Relaxed point defects in InCaI3 (Pnma)

Each is one defect in a periodic cell, named by the atoms that it adds and removes. Nearby atoms may have rearranged, and its site needn't be the most stable one. Unless it was free, the lattice is the bulk crystal's, which may come from another functional.

One interstitial H atom (Ca12HI36In12, charge +1), relaxed in r2SCAN:
61
Lattice="-8.7195 0 7.9334 0 -11.76 7.9334 8.7195 11.76 7.9334" pbc="T T T"
I -1.644 0.697 2.534
In 0.95 2.526 3.745
Ca -4.336 0.011 4
In -0.867 -2.982 4.298
I 1.565 -0.587 5.232
I -2.743 -5.244 6.62
I -2.733 -0.663 6.577
I 5.94 6.601 6.572
I -0.267 -8.812 6.88
I -0.259 2.961 6.9
In -5.237 -2.95 7.607
Ca 0.056 -5.884 7.888
Ca -8.672 0.005 7.917
Ca 0.019 0.014 7.9
Ca -0.034 5.878 8.033
In -3.51 2.983 8.158
In 5.249 2.984 8.264
I 0.293 -2.935 8.91
I 2.782 0.654 9.24
I -5.923 0.678 9.263
I 2.74 5.182 9.303
I -1.568 0.586 10.561
I -1.568 5.09 10.599
I 7.133 5.217 10.567
I -1.377 -6.464 10.727
I 4.659 -2.979 10.827
I -4.123 -2.927 10.868
I 4.664 8.822 10.903
In 0.916 2.835 11.633
Ca 4.397 -0.027 11.823
Ca -4.369 -5.84 11.941
H 0.05 -5.846 11.936
Ca -4.356 0.021 11.892
Ca -4.286 5.842 11.867
Ca 4.365 5.873 11.912
In -0.942 -2.487 12.035
I -4.606 -8.793 12.917
I 4.121 2.917 12.894
I -4.611 2.944 12.974
I 1.414 -5.235 13.105
I -7.105 -5.164 13.242
I 1.653 -0.614 13.248
I 1.63 6.588 13.285
I -2.748 -0.653 14.495
I 6.011 -0.601 14.457
I -2.757 -5.219 14.551
I -0.23 2.956 14.846
In -5.157 -2.929 15.58
In 3.589 -2.606 15.746
Ca -0.003 0.006 15.857
Ca 0.001 5.902 15.875
In 5.156 2.821 16.03
I 0.288 -2.938 16.911
I 0.283 8.838 16.929
I -5.968 -6.58 17.249
I 2.81 0.559 17.183
I 2.785 5.19 17.25
I -1.575 0.698 18.455
In 0.841 2.984 19.548
In -0.82 -2.954 20.156
I 1.63 -0.68 21.182

One interstitial H atom (Ca12HI36In12, charge -1), loosely relaxed in r2SCAN:
61
Lattice="-8.7195 0 7.9334 0 -11.76 7.9334 8.7195 11.76 7.9334" pbc="T T T"
I -1.684 0.718 2.598
Ca -4.362 0.007 4.018
Ca 4.377 5.877 4.041
In -0.824 -3.104 4.312
I 1.664 -0.848 5.401
I -2.669 -0.694 6.541
I -2.69 -5.231 6.638
I 5.997 6.602 6.606
I -0.163 2.885 7.033
In -5.351 -2.762 7.721
Ca 0.03 -6.593 7.934
Ca 0.062 -11.029 7.952
Ca 0.062 -0.117 7.97
Ca 0.074 5.859 7.963
In 5.274 2.964 8.213
In -3.264 2.927 8.293
H 0.342 -8.806 8.906
I 0.245 -3.129 8.904
I -5.828 0.58 9.31
I 2.771 0.679 9.365
I 2.784 5.176 9.402
I 7.12 5.295 10.527
I -1.634 -6.539 10.577
I -1.618 0.565 10.551
I -1.603 5.192 10.555
I -4.102 -2.965 10.942
I 4.687 -2.933 10.935
I 4.657 8.837 10.91
In 0.826 -8.824 11.024
In 0.823 2.878 11.522
Ca -4.36 -5.904 11.966
Ca -4.362 -0.021 12.015
Ca 4.391 0.004 11.951
Ca 4.378 5.92 12.005
In -0.842 -2.96 12.102
I -4.736 -8.83 12.991
I -4.525 2.934 12.974
I 3.92 2.957 12.969
I 1.677 -5.109 13.337
I 1.628 -0.68 13.28
I 1.62 6.67 13.292
I -7.093 -5.32 13.369
I 7.935 2.937 13.888
I -2.655 -5.249 14.5
I 6.059 -0.624 14.527
I -2.724 -0.74 14.562
I -0.171 2.999 14.954
In -5.352 -3.197 15.65
In 3.52 -2.816 15.598
Ca 0.004 -0.027 15.86
Ca 0.031 6.045 15.9
In 5.143 3.014 16.107
I 0.234 9.013 16.875
I 0.33 -2.949 16.997
I -5.833 -6.468 17.223
I 2.821 0.606 17.183
I 2.814 5.33 17.205
I -1.612 0.656 18.433
In 0.952 2.963 19.067
In -0.855 -2.767 20.291
I 1.632 -0.579 21.322

One interstitial H atom (Ca12HI36In12, charge -3), loosely relaxed in r2SCAN:
61
Lattice="-8.7195 0 7.9334 0 -11.76 7.9334 8.7195 11.76 7.9334" pbc="T T T"
I -1.607 0.551 2.757
In -0.869 -3.214 4.2
I 1.64 -0.781 5.442
I -2.611 -5.138 6.517
I 5.96 6.585 6.52
I -2.715 -0.743 6.579
I -0.317 2.894 7.088
In -5.441 -2.762 7.691
Ca -0.256 -6.894 7.828
Ca -0.22 -10.815 7.861
Ca 0.001 5.851 7.936
Ca -0.026 -0.087 7.983
In 5.352 2.732 8.173
In -3.416 2.875 8.711
H 0.176 -8.852 8.929
I 0.253 -3.03 8.919
In -3.364 -8.73 9.223
I 2.764 5.187 9.327
I -5.999 0.555 9.353
I 2.695 0.753 9.374
I 7.07 5.34 10.476
I -1.592 5.328 10.578
I -1.526 -6.336 10.693
I -1.573 0.475 10.664
I 4.606 -2.9 10.898
In 0.818 -8.829 11.013
I 4.583 8.898 11.02
I -4.146 -3.017 11.057
In 0.99 3.013 11.536
Ca -4.405 -6.225 11.929
Ca 4.324 -5.85 11.89
Ca 4.368 0.052 11.934
Ca -4.403 -11.499 12.026
In -0.898 -3.004 12.035
Ca -4.399 -0.056 11.981
Ca 4.38 5.902 11.963
I -4.509 2.94 12.882
I 3.985 2.968 12.974
I 1.572 6.625 13.206
I 1.661 -5.144 13.344
I 1.625 -0.718 13.277
I -7.063 -5.296 13.371
I 8.333 2.899 13.523
I -4.637 -8.843 13.676
I 6.05 -0.689 14.442
I -2.679 -5.195 14.452
I -2.78 -0.583 14.594
I -0.122 2.993 14.909
In -5.432 -3.248 15.485
In 3.509 -2.869 15.669
Ca 0.02 0 15.88
Ca -0.028 6.031 15.873
I 0.125 9.019 16.731
I 0.265 -2.955 16.894
I 2.944 0.254 17.002
I 2.876 5.785 16.957
I -5.975 -6.485 17.202
I -1.655 0.652 18.403
In 2.215 3.02 18.565
In -0.891 -2.753 20.246
I 1.645 -0.645 21.33

One interstitial H atom (Ca12HI36In12, charge -2, atomic moments summing to 0.3 μB), relaxed in r2SCAN:
61
Lattice="-8.7195 0 7.9334 0 -11.76 7.9334 8.7195 11.76 7.9334" pbc="T T T"
I -1.599 0.577 2.731
Ca -4.392 -0.008 4.022
Ca 4.361 5.878 3.983
In -0.811 -3.055 4.329
I 1.674 -0.782 5.436
I -2.598 -5.181 6.587
I -2.713 -0.677 6.586
I 5.954 6.589 6.563
I -0.226 2.893 6.932
In -5.407 -2.892 7.756
Ca -0.08 -10.885 7.905
Ca -0.109 -6.815 7.859
Ca 0.022 -0.044 7.979
Ca 0.031 5.814 7.963
In -3.359 2.921 8.222
In 5.285 2.961 8.225
H 0.243 -8.845 8.923
In -3.142 -8.72 8.933
I 0.259 -2.985 8.942
I -5.905 0.616 9.319
I 2.75 0.746 9.367
I 2.76 5.142 9.403
I -1.637 0.678 10.54
I -1.632 5.13 10.535
I 7.098 5.281 10.483
I -1.508 -6.356 10.681
I 4.65 -2.915 10.932
In 0.891 -8.825 11.004
I -4.09 -2.934 10.982
I 4.65 8.786 10.952
In 0.953 2.908 11.645
Ca -4.38 -5.961 11.894
Ca -4.362 0.02 11.976
Ca 4.39 0.049 11.957
Ca 4.396 5.844 12.034
In -0.835 -3.063 12.085
I -4.782 -8.852 13.015
I -4.558 2.953 13.002
I 4.012 2.939 13.077
I 1.603 -0.684 13.232
I 1.587 6.628 13.235
I -7.065 -5.257 13.391
I 1.691 -5.134 13.373
I 8.24 2.898 13.6
I -2.71 -5.299 14.5
I -2.755 -0.705 14.531
I 6.061 -0.635 14.506
I -0.132 2.984 14.993
In -5.399 -3.197 15.595
In 3.491 -2.76 15.666
Ca -0.017 -0.075 15.833
Ca -0.021 6.072 15.865
I 0.174 9.019 16.831
I 0.259 -3.002 16.936
I 2.828 0.364 17.132
I 2.805 5.608 17.099
I -5.923 -6.475 17.207
I -1.613 0.636 18.406
In 1.112 2.987 18.773
In -0.864 -2.728 20.299
I 1.651 -0.663 21.36

One interstitial H atom (Ca12HI36In12, atomic moments summing to 0.6 μB), loosely relaxed in r2SCAN:
61
Lattice="-8.7195 0 7.9334 0 -11.76 7.9334 8.7195 11.76 7.9334" pbc="T T T"
I -1.663 0.688 2.556
In 0.847 3.044 3.784
In -0.951 -2.96 4.26
I 1.567 -0.66 5.334
I -2.745 -5.223 6.542
I -2.746 -0.774 6.532
I 6.059 6.432 6.699
I -0.277 -8.881 6.906
I -0.373 2.893 6.976
In -5.219 -2.936 7.683
Ca -0.009 -5.922 7.948
Ca -8.711 -0.051 7.961
Ca -0.032 -0.048 7.964
Ca -0.03 5.843 7.975
In 5.303 3.028 8.128
In -3.581 2.974 8.398
I 0.277 -2.985 9.01
I -5.963 0.623 9.311
I 2.711 0.73 9.282
I 2.737 5.122 9.283
I 2.728 -6.524 9.37
I -1.719 -6.632 10.487
I 4.759 -2.861 10.597
I -1.616 0.626 10.583
I 7.156 5.145 10.56
I -1.647 5.336 10.615
I 4.663 8.808 10.695
I -4.127 -2.956 10.962
In 0.902 3.012 11.489
Ca 4.412 0.029 11.775
Ca 4.392 5.896 11.84
Ca 4.346 11.701 11.891
Ca -4.379 -5.931 11.995
Ca 4.265 -5.622 12.043
Ca -4.385 0.024 11.953
In -0.962 -2.92 12.211
I 4.071 2.93 12.892
I -4.593 3.017 12.861
I -4.613 -8.879 13.052
I 1.321 -5.484 13.143
I -7.152 -5.238 13.272
I 1.76 -0.781 13.322
I 1.664 6.551 13.274
H 3.743 -3.617 13.427
I 5.937 -0.786 14.448
I -2.758 -5.159 14.543
I -2.71 -0.678 14.53
I -0.188 2.905 14.781
In 3.641 -2.81 15.055
In -5.283 -2.919 15.437
Ca 0.056 -0.004 15.88
Ca 0.09 5.824 15.906
In 5.224 2.983 16.189
I 0.603 -2.963 16.802
I 0.276 8.782 16.925
I 2.741 0.785 17.289
I 2.793 5.203 17.288
I -1.528 0.694 18.469
In 0.919 2.955 19.583
In -0.739 -3.122 19.937
I 1.618 -0.787 21.227
